Relaxed surfaces of IrAl (Pm-3m)

Miller indices refer to the conventional cell with roughly a = 3.0 Å. A slab's termination, or an adsorbate's site, needn't be the most stable one. Unless it was free, the lattice is the bulk crystal's, which may come from another functional.

A (110) slab (4 Al and 4 Ir atoms), relaxed in RPBE:
8
Lattice="3.0311 0 0 0 4.2866 0 0 0 20.7499" pbc="T T F"
Al 1.516 2.143 7.067
Ir 0 0 7.251
Al 1.516 0 9.282
Ir 0 2.143 9.348
Ir 0 0 11.402
Al 1.516 2.143 11.468
Ir 0 2.143 13.499
Al 1.516 0 13.683

A (110) slab with Cl added as an adsorbate (8 Al, 1 Cl and 8 Ir atoms), relaxed in RPBE with the first 8 atoms held:
17
Lattice="3.0311 4.2866 0 -3.0311 4.2866 0 0 0 20.7499" pbc="T T F"
Al -1.516 2.143 5.817
Al 1.516 2.143 5.817
Ir 0 0 6.001
Ir 0 4.287 6.001
Al -1.516 4.287 8.032
Al 1.516 4.287 8.032
Ir 0 2.143 8.098
Ir 0 6.43 8.098
Ir 0.001 0.034 10.197
Al -1.52 2.152 10.197
Al 1.521 2.152 10.195
Ir -0.001 4.271 10.159
Ir -0.001 6.438 12.193
Ir 0.005 2.286 12.263
Al -1.513 4.33 12.438
Al 1.513 4.337 12.414
Cl 0.049 0.856 14.362

A (110) slab with Cl added as an adsorbate (8 Al, 1 Cl and 8 Ir atoms), relaxed in RPBE with the first 8 atoms held:
17
Lattice="3.0311 4.2866 0 -3.0311 4.2866 0 0 0 20.7499" pbc="T T F"
Al -1.516 2.143 5.817
Al 1.516 2.143 5.817
Ir 0 0 6.001
Ir 0 4.287 6.001
Al -1.516 4.287 8.032
Al 1.516 4.287 8.032
Ir 0 2.143 8.098
Ir 0 6.43 8.098
Ir -3.018 4.272 10.17
Ir -0.013 4.272 10.17
Al -1.516 6.416 10.24
Al 1.516 6.416 10.177
Ir -0.085 2.008 12.259
Al 1.516 4.101 12.33
Ir 0.085 6.295 12.259
Al -1.516 4.34 12.455
Cl -1.516 2.9 14.356

A (110) slab with Cl added as an adsorbate (8 Al, 1 Cl and 8 Ir atoms), relaxed in RPBE with the first 8 atoms held:
17
Lattice="3.0311 4.2866 0 -3.0311 4.2866 0 0 0 20.7499" pbc="T T F"
Al -1.516 2.143 5.817
Al 1.516 2.143 5.817
Ir 0 0 6.001
Ir 0 4.287 6.001
Al -1.516 4.287 8.032
Al 1.516 4.287 8.032
Ir 0 2.143 8.098
Ir 0 6.43 8.098
Ir 0 0.03 10.163
Ir 0 4.256 10.163
Al -1.507 6.43 10.218
Al 1.507 6.43 10.218
Ir 0 6.43 12.227
Ir 0 2.143 12.339
Al -1.516 4.287 12.38
Al 1.516 4.287 12.38
Cl 0 2.143 14.732
